Relaxed structures from a DFT study of randomly placed Al vacancies in Ni2Al3 (P-3m1); 6.0 per 100 lattice sites, or 10% of the Al sites

They can include metastable forms, forms that only their symmetry keeps from distorting, and reference structures, such as a clean host or a free molecule. Many lattices were held, and may come from another functional. Learned potentials proposed many of the starting structures, and made any amorphous part.

A periodic cell (108 Al and 80 Ni atoms), relaxed in PBEsol with the lattice free:
188
Lattice="-5.9365 10.2583 4.863 11.8674 6.8327 0.0062 -1.9846 3.4148 -14.5859" pbc="T T T"
Al -1.979 3.412 -14.513
Ni 1.926 5.72 -13.881
Ni 7.888 9.086 -13.879
Al 5.935 7.922 -12.871
Al -1.982 8.007 -12.883
Al 1.928 7.964 -12.878
Al 0.008 4.592 -12.84
Al 4.069 11.509 -12.824
Al 7.699 11.506 -12.739
Al 2.139 5.647 -11.484
Al 3.926 9.116 -11.514
Al -1.996 5.715 -11.431
Al -3.968 9.138 -11.443
Al 7.892 9.103 -11.432
Al -0.024 9.161 -11.43
Al 1.916 12.504 -11.431
Ni -0.065 11.43 -10.453
Ni 0.004 4.59 -10.425
Ni 2.038 7.94 -10.441
Ni 5.835 7.916 -10.416
Ni -1.989 8.048 -10.437
Ni -3.893 11.38 -10.428
Ni 3.877 11.357 -10.407
Ni 7.944 11.356 -10.382
Ni -1.89 14.731 -10.389
Ni 1.902 14.749 -10.408
Ni 5.901 14.847 -10.423
Ni 3.961 18.225 -10.416
Al 5.907 10.265 -9.85
Al 3.944 13.629 -9.776
Al 7.865 13.656 -9.826
Al 1.963 17.067 -9.757
Al -1.975 3.417 -9.722
Al 0.019 6.884 -9.708
Al 1.913 10.239 -9.707
Al -5.908 10.262 -9.687
Al -3.885 13.68 -9.559
Al -1.981 17.024 -9.615
Ni 3.928 9.036 -9.163
Ni -1.914 12.461 -9.067
Ni -1.978 5.705 -9.001
Ni 2.059 5.789 -9.017
Ni -3.907 9.131 -9.015
Ni 7.885 9.11 -8.992
Ni -0.113 9.189 -9.023
Ni -5.914 12.533 -8.984
Ni 1.924 12.538 -9.004
Ni 5.892 12.504 -9.015
Ni 0.012 15.867 -9.022
Ni 3.95 15.935 -9
Al 0.013 4.56 -7.998
Al -2.003 7.996 -8.012
Al 2.106 8.053 -7.959
Al 3.931 11.176 -7.951
Al -3.845 11.375 -8.009
Al -0.042 11.433 -8.007
Al 7.88 11.398 -7.993
Al 1.938 14.8 -7.994
Al 5.954 14.795 -8.02
Al 3.952 18.224 -7.995
Al 5.738 8.044 -7.932
Al -1.992 12.807 -6.652
Al -1.974 5.69 -6.567
Al 1.976 5.713 -6.575
Al 5.992 5.699 -6.552
Al -3.973 9.135 -6.567
Al 0.002 9.127 -6.622
Al 7.91 9.056 -6.579
Al -5.896 12.53 -6.569
Al 1.988 12.52 -6.58
Al 5.878 12.524 -6.585
Al -0.168 15.893 -6.612
Al 3.953 15.937 -6.564
Ni 0.01 4.523 -5.571
Ni 3.974 4.543 -5.551
Ni -1.973 7.986 -5.562
Ni 9.928 7.957 -5.559
Ni -3.934 11.435 -5.563
Ni -0.038 11.421 -5.569
Ni 7.916 11.377 -5.575
Ni 1.985 14.807 -5.571
Ni 5.912 14.81 -5.569
Ni 3.949 18.226 -5.563
Ni 6.015 7.903 -5.525
Ni 1.946 7.965 -5.538
Ni 3.938 11.414 -5.521
Ni -1.992 14.917 -5.419
Al 2.018 3.392 -4.87
Al -3.95 6.829 -4.878
Al 3.966 6.861 -4.93
Al 5.88 10.229 -4.934
Al 1.995 10.268 -4.879
Al -0.015 13.707 -4.855
Al -0.001 6.817 -4.843
Al 9.895 10.194 -4.762
Al -5.895 10.281 -4.761
Al -2.014 10.293 -4.807
Al 1.929 17.093 -4.849
Al 8.023 6.801 -4.663
Al 3.945 13.631 -4.717
Al -3.955 13.69 -4.737
Ni -0.01 9.129 -4.274
Ni 0.051 2.28 -4.189
Ni -3.945 9.072 -4.169
Ni 3.94 9.102 -4.218
Ni 7.863 9.128 -4.197
Ni 1.906 12.547 -4.176
Ni 5.966 12.52 -4.175
Ni -5.962 12.571 -4.166
Ni -1.951 12.563 -4.188
Ni 3.942 15.955 -4.151
Ni -1.981 5.695 -4.146
Ni 2.001 5.69 -4.149
Ni 5.937 5.667 -4.137
Ni -0.083 16.01 -4.14
Al 3.972 4.496 -3.151
Al 0.016 4.535 -3.135
Al 5.914 7.998 -3.132
Al -1.861 8.073 -3.089
Al 1.856 8.071 -3.091
Al 0.003 11.284 -3.101
Al 7.876 11.374 -3.134
Al -1.964 14.81 -3.071
Al 1.942 14.81 -3.149
Al 5.967 14.795 -3.133
Al 3.971 18.239 -3.127
Al -0.16 2.166 -1.768
Al 8.107 8.993 -1.845
Al -3.969 9.263 -1.758
Al 3.942 9.325 -1.797
Al -5.726 12.384 -1.774
Al -2.119 12.392 -1.779
Al 2.076 12.475 -1.78
Al 5.77 12.491 -1.77
Al 2.004 5.723 -1.731
Al 5.941 5.682 -1.719
Al -2.006 5.754 -1.727
Al 3.954 15.931 -1.718
Ni 3.972 4.546 -0.721
Ni -0.019 4.582 -0.724
Ni 2.047 7.988 -0.712
Ni 5.916 8.008 -0.721
Ni -2.032 8.107 -0.689
Ni -0.153 11.319 -0.709
Ni 7.914 11.415 -0.713
Ni 2.029 14.745 -0.714
Ni 5.878 14.762 -0.714
Ni 3.923 11.502 -0.582
Ni 9.891 7.959 -0.541
Ni -3.884 11.312 -0.543
Al -0.013 6.926 -0.16
Al 1.951 3.42 -0.083
Al 1.917 10.267 -0.126
Al 5.913 10.3 -0.058
Al 0.008 13.61 -0.071
Al -1.977 3.443 -0.016
Al 3.977 6.849 0.012
Al 7.891 6.828 0.01
Al -3.975 6.868 -0.017
Al 5.878 17.056 0.166
Ni 7.885 9.142 0.542
Ni -0.01 2.295 0.718
Ni -1.981 5.721 0.698
Ni 1.957 5.716 0.696
Ni 5.936 5.684 0.688
Ni 3.942 9.139 0.699
Ni -3.884 9.169 0.731
Ni -0.082 9.184 0.663
Ni -1.968 12.419 0.729
Ni 2.038 12.551 0.704
Ni 5.863 12.59 0.703
Ni 3.975 15.663 0.662
Al -1.971 7.996 1.708
Al 1.923 8.013 1.673
Al 0.042 11.395 1.701
Al 1.992 14.745 1.727
Al 5.971 14.799 1.741
Al 7.895 11.264 1.753
Al -3.956 11.412 1.804
Al 3.95 11.398 1.759
Al -0.008 9.112 3.13
Al 3.964 16.129 3.057
Al -3.914 9.113 3.188
Al -1.909 12.477 3.186
Al 1.971 12.494 3.166
Al 5.93 12.518 3.156
Ni 1.973 14.805 4.149
Ni -3.931 11.371 4.196

A periodic cell (108 Al and 80 Ni atoms), relaxed in PBEsol with the lattice free:
188
Lattice="3.9711 -6.8895 9.6896 -11.9079 -6.8759 0.0074 5.9504 -10.2972 -9.6605" pbc="T T T"
Al -5.963 -17.144 -9.622
Ni -2.112 -14.795 -9.344
Ni 3.963 -11.435 -8.983
Al 3.991 -9.129 -7.973
Al -3.799 -15.852 -7.901
Al -1.862 -12.728 -7.89
Al 1.747 -12.549 -7.813
Al -3.926 -18.293 -6.582
Al 2.235 -15.045 -6.647
Al 3.966 -11.472 -6.568
Al -5.949 -14.877 -6.527
Ni 0.081 -16.043 -5.554
Ni -4.025 -16.053 -5.52
Ni 2.25 -12.781 -5.482
Ni 5.849 -12.668 -5.521
Ni -2.024 -12.582 -5.519
Ni -5.95 -12.539 -5.521
Ni 3.962 -9.159 -5.542
Ni -0.004 -9.131 -5.487
Al 0.024 -13.678 -5.336
Al -1.973 -17.11 -4.963
Al 1.943 -10.406 -4.981
Al -3.962 -13.759 -4.889
Al -1.963 -10.323 -4.901
Al -7.931 -13.728 -4.8
Al 5.935 -10.347 -4.841
Al 0.006 -6.876 -4.815
Al 1.988 -17.175 -4.634
Ni -0.025 -18.34 -4.155
Ni -1.926 -14.846 -4.205
Ni 1.915 -14.83 -4.185
Ni 5.955 -14.83 -4.152
Ni -0.007 -11.517 -4.156
Ni -3.956 -18.345 -4.148
Ni -5.96 -14.907 -4.103
Ni 3.963 -11.502 -4.112
Ni -7.894 -11.412 -4.101
Ni -4.017 -11.432 -4.119
Ni -1.981 -8.022 -4.091
Ni 1.996 -8.043 -4.115
Al -1.996 -19.485 -3.144
Al -3.947 -16.041 -3.139
Al -0.009 -15.985 -3.149
Al -5.95 -12.577 -3.111
Al -1.993 -12.598 -3.138
Al 1.977 -12.642 -3.118
Al 5.951 -12.633 -3.12
Al -3.979 -9.191 -3.12
Al 0.01 -9.206 -3.112
Al 3.947 -9.204 -3.122
Al -7.933 -9.136 -3.091
Al -1.977 -5.746 -3.083
Al 1.989 -5.717 -3.099
Al 4.078 -18.151 -1.868
Al 2.159 -15.007 -1.771
Al -1.941 -21.764 -1.696
Al -3.953 -18.354 -1.696
Al -0.004 -18.341 -1.729
Al 5.793 -14.985 -1.743
Al -5.966 -14.886 -1.681
Al -1.985 -14.893 -1.716
Al -3.981 -11.451 -1.677
Al 0.011 -11.477 -1.693
Al 3.968 -11.486 -1.682
Al -7.933 -11.435 -1.678
Al -5.916 -8.002 -1.692
Al -1.993 -8.004 -1.658
Al 1.974 -8.003 -1.673
Al -0.017 -4.427 -1.732
Ni -1.924 -19.52 -0.702
Ni 1.867 -19.471 -0.65
Ni -3.955 -16.051 -0.707
Ni 0.014 -16.042 -0.728
Ni 7.932 -16.044 -0.706
Ni -1.98 -12.618 -0.703
Ni 2 -12.631 -0.688
Ni 5.957 -12.626 -0.694
Ni 0.005 -9.161 -0.681
Ni 3.967 -9.17 -0.68
Ni -7.941 -9.149 -0.652
Ni -3.973 -9.14 -0.669
Ni -5.912 -5.755 -0.661
Ni 1.971 -5.703 -0.657
Ni -5.96 -12.581 -0.645
Ni -1.987 -5.7 -0.635
Ni -0.038 -2.277 -0.59
Ni 3.968 -16.07 -0.53
Al -7.959 -6.842 -0.134
Al -3.947 -20.643 -0.015
Al -1.956 -17.222 -0.008
Al 1.962 -17.22 0.022
Al 5.968 -17.194 0.043
Al 0.019 -13.768 -0.008
Al -1.985 -10.321 0.009
Al 1.982 -10.32 0.029
Al 5.958 -10.322 0.002
Al 3.955 -6.867 0.04
Al -3.972 -13.752 0.054
Al 3.976 -13.777 0.098
Al -9.906 -10.254 0.054
Al -5.97 -10.259 0.12
Al -0.03 -6.84 0.14
Al -3.935 -6.809 0.21
Al -2.019 -3.484 0.252
Ni 3.951 -18.393 0.547
Ni -1.902 -21.723 0.74
Ni 0.011 -18.44 0.715
Ni -3.963 -18.341 0.726
Ni -5.957 -14.903 0.745
Ni -1.968 -14.923 0.714
Ni 1.977 -14.931 0.724
Ni 5.972 -14.909 0.722
Ni -3.972 -11.453 0.723
Ni 0 -11.462 0.74
Ni 3.972 -11.462 0.744
Ni -7.95 -11.448 0.685
Ni -1.982 -8.053 0.742
Ni -9.925 -7.963 0.696
Ni -5.967 -7.954 0.713
Ni 1.979 -8.025 0.746
Ni -4.112 -4.5 0.668
Ni 0.045 -4.546 0.698
Al -1.972 -19.49 1.724
Al -3.954 -16.059 1.721
Al 0.002 -16.091 1.706
Al -1.956 -12.632 1.728
Al 1.983 -12.627 1.738
Al 5.976 -12.607 1.733
Al -6.18 -5.526 1.745
Al -6.049 -12.579 1.8
Al -0.047 -9.159 1.766
Al 3.969 -9.167 1.752
Al -3.928 -9.144 1.753
Al 2.032 -5.665 1.804
Al 0.033 -2.302 1.761
Al 3.962 -16.291 1.851
Al 0.008 -18.361 3.137
Al 5.928 -14.911 3.148
Al -3.957 -11.477 3.108
Al -5.967 -7.99 3.076
Al -1.957 -7.688 3.124
Al -0.262 -4.72 3.082
Al -3.943 -18.323 3.177
Al -1.972 -14.955 3.163
Al -5.929 -14.933 3.177
Al 1.984 -14.92 3.162
Al 0.041 -11.441 3.182
Al 3.955 -11.441 3.181
Al 1.95 -8.043 3.161
Ni -3.963 -9.154 4.149
Ni -3.926 -16.088 4.167
Ni -0.034 -16.103 4.151
Ni -5.912 -12.64 4.186
Ni -1.971 -12.613 4.156
Ni 1.986 -12.609 4.172
Ni 5.958 -12.603 4.162
Ni 3.954 -9.169 4.212
Ni -7.938 -9.139 4.151
Ni 0.007 -9.129 4.221
Ni 1.842 -5.797 4.174
Ni -1.998 -5.585 4.553
Al 1.983 -3.478 4.644
Al -5.964 -10.34 4.747
Al -3.933 -13.781 4.85
Al -7.937 -13.716 4.803
Al -0.013 -13.8 4.878
Al -1.944 -10.318 4.862
Al 5.933 -10.289 4.986
Al 1.971 -10.269 5.153
Al -0.075 -6.922 5.274
Ni -7.946 -11.452 5.492
Ni -3.952 -11.463 5.451
Ni -2.051 -8.089 5.48
Ni 2.023 -7.955 5.537
Ni -1.986 -14.977 5.576
Ni -5.93 -14.847 5.572
Ni -0.011 -11.542 5.565
Ni 3.971 -11.517 5.571
Al -5.791 -12.54 6.63
Al -2.089 -12.549 6.631
Al -3.946 -9.328 6.62
Al 2.008 -5.688 6.573
Al -6.107 -14.945 7.941
Al 0.05 -11.375 7.94
Al 1.988 -8.178 7.895
Ni -6.005 -12.564 9.024
Ni 0.018 -9.176 9.107
Al -2.061 -10.319 9.346

A periodic cell (108 Al and 80 Ni atoms), relaxed in PBEsol with the lattice free:
188
Lattice="3.9705 -6.8648 9.7284 9.8775 -3.4308 -9.707 9.8771 10.2664 4.8624" pbc="T T T"
Al 11.713 -2.2 -7.926
Ni 11.743 -2.294 -5.478
Ni 8.042 -2.159 -5.534
Ni 13.8 1.083 -5.536
Al 11.585 0.16 -5.346
Al 11.859 -6.832 -4.865
Al 13.77 -3.41 -4.817
Al 15.763 -0.021 -4.839
Al 17.744 3.417 -4.784
Ni 9.989 -1.325 -4.178
Ni 13.679 -1.113 -4.156
Ni 11.76 -4.512 -4.126
Ni 6.036 -1.094 -4.144
Ni 11.918 2.27 -4.131
Ni 15.748 2.284 -4.149
Ni 17.779 5.715 -4.119
Al 9.898 0.989 -3.224
Al 9.94 -5.704 -3.083
Al 13.764 -5.694 -3.131
Al 8.007 -2.252 -3.121
Al 15.731 -2.266 -3.142
Al 13.811 1.092 -3.124
Al 17.766 1.115 -3.144
Al 15.654 4.641 -3.084
Al 19.751 4.556 -3.068
Al 7.943 -4.559 -1.684
Al 11.868 -4.296 -1.708
Al 10.164 -1.316 -1.721
Al 13.612 -1.28 -1.728
Al 5.961 -1.169 -1.749
Al 11.859 2.24 -1.709
Al 7.943 2.256 -1.708
Al 15.822 2.29 -1.724
Al 17.812 5.774 -1.682
Ni 9.88 -5.687 -0.677
Ni 13.838 -5.673 -0.685
Ni 3.949 -2.289 -0.717
Ni 7.974 -2.303 -0.683
Ni 15.775 -2.242 -0.711
Ni 9.945 1.079 -0.734
Ni 13.897 1.088 -0.71
Ni 17.722 1.109 -0.677
Ni 5.929 1.158 -0.692
Ni 11.839 4.532 -0.686
Ni 15.898 4.568 -0.677
Ni 19.755 4.622 -0.663
Ni 11.891 -2.289 -0.305
Al 11.846 -6.869 -0.157
Al 7.92 -0.003 -0.072
Al 13.874 3.443 -0.099
Al 13.843 -10.276 0.04
Al 5.951 -3.433 -0.001
Al 17.775 -3.413 -0.009
Al 3.934 0.005 -0.035
Al 9.889 3.392 0.003
Al 15.888 6.869 -0.002
Al 19.715 0.007 0.105
Al 5.908 3.431 0.091
Al 17.814 3.397 0.115
Al 11.938 -0.034 0.246
Al 9.914 -3.423 0.309
Al 13.837 -3.394 0.299
Ni 5.939 -1.143 0.58
Ni 13.833 -7.959 0.65
Ni 11.892 -4.676 0.688
Ni 7.907 -4.57 0.748
Ni 15.806 -4.584 0.657
Ni 1.982 -1.108 0.731
Ni 9.838 -1.11 0.698
Ni 17.68 -1.141 0.68
Ni 14.122 -1.025 0.658
Ni 15.816 2.212 0.68
Ni 3.916 2.277 0.729
Ni 7.904 2.263 0.717
Ni 11.891 2.282 0.724
Ni 19.804 2.292 0.734
Ni 9.907 5.685 0.696
Ni 13.892 5.714 0.693
Ni 17.9 5.753 0.737
Al 9.927 -5.779 1.738
Al 19.739 -2.257 1.732
Al 9.858 1.103 1.731
Al 21.748 1.118 1.748
Al 13.931 1.159 1.74
Al 15.837 4.53 1.719
Al 7.943 4.573 1.72
Al 11.875 4.574 1.719
Al 13.818 8.012 1.713
Al 11.988 -9.052 1.762
Al 17.642 -5.647 1.805
Al 15.889 -2.449 1.835
Al 4.092 -2.188 1.769
Al 7.752 -2.158 1.821
Al 5.907 0.956 1.773
Al 13.918 -5.779 1.863
Al 11.813 -4.384 3.04
Al 13.713 -1.283 3.046
Al 17.772 -0.911 3.041
Al 10.06 -1.307 3.08
Al 11.869 2.249 3.144
Al 16.015 2.191 3.107
Al 19.608 2.185 3.123
Al 3.93 2.262 3.134
Al 7.861 2.273 3.141
Al 5.927 5.683 3.126
Al 13.856 5.706 3.141
Al 9.893 5.875 3.105
Al 11.717 9.039 3.113
Al 9.964 -8.027 3.175
Al 7.953 -4.585 3.164
Al 1.971 -1.108 3.158
Ni 13.849 1.089 4.142
Ni 7.892 4.565 4.14
Ni 11.858 4.57 4.15
Ni 13.143 -6.292 4.154
Ni 5.893 -5.756 4.163
Ni 10.017 -5.766 4.16
Ni 7.976 -2.355 4.195
Ni 3.929 -2.26 4.169
Ni 15.758 -2.275 4.209
Ni 19.779 -2.304 4.156
Ni 9.884 1.101 4.154
Ni 21.75 1.101 4.166
Ni 5.877 1.155 4.171
Ni 15.837 4.538 4.152
Ni 11.916 -2.353 4.293
Ni 17.799 1.125 4.344
Ni 9.872 7.987 4.296
Al 17.74 -3.459 4.595
Al 13.9 -3.683 4.723
Al 7.867 -0.06 4.702
Al 5.923 -3.413 4.78
Al 9.872 3.408 4.814
Al 13.854 3.394 4.803
Al 7.948 -6.857 4.852
Al 9.913 -3.477 4.929
Al 11.874 -0.04 4.879
Al 15.796 -0.028 4.895
Al 19.798 -0.036 4.872
Al 11.873 6.853 4.937
Al 17.808 3.405 4.961
Ni 17.79 -1.205 5.414
Ni 11.879 -4.683 5.581
Ni 3.951 -4.617 5.562
Ni 7.903 -4.588 5.599
Ni 9.886 -1.166 5.571
Ni 13.85 -1.226 5.58
Ni 5.896 -1.143 5.553
Ni 19.799 2.242 5.595
Ni 7.875 2.251 5.564
Ni 11.872 2.262 5.568
Ni 15.814 2.255 5.582
Ni 9.867 5.688 5.583
Ni 13.849 5.696 5.574
Al 5.921 -5.755 6.576
Al 9.913 -5.738 6.594
Al 7.882 -2.267 6.586
Al 11.902 -2.347 6.625
Al 15.98 -2.266 6.646
Al 9.863 1.126 6.564
Al 13.845 1.129 6.58
Al 11.857 4.543 6.572
Al 15.803 4.551 6.59
Al 17.826 0.881 6.715
Al 3.98 -4.562 7.983
Al 7.922 -4.57 8.028
Al 9.915 -1.162 8.023
Al 5.891 -1.104 7.994
Al 13.874 -1.139 8.027
Al 7.871 2.286 7.999
Al 11.869 2.284 8.015
Al 15.856 2.262 8.01
Al 9.865 5.683 8.045
Al 13.821 5.701 8.009
Ni 5.926 -5.719 9.025
Ni 7.911 -2.277 9.032
Ni 11.882 -2.291 9.035
Ni 9.896 1.139 9.003
Ni 13.865 1.211 9.046
Ni 11.89 4.538 9.017
Ni 17.854 1.139 9.065
Al 5.939 -3.422 9.695
Al 15.859 -0.022 9.698
Al 11.915 0.03 9.838
Ni 9.883 -1.12 10.44
Ni 11.888 2.343 10.408
Ni 15.799 2.29 10.42
Al 12 2.174 12.823
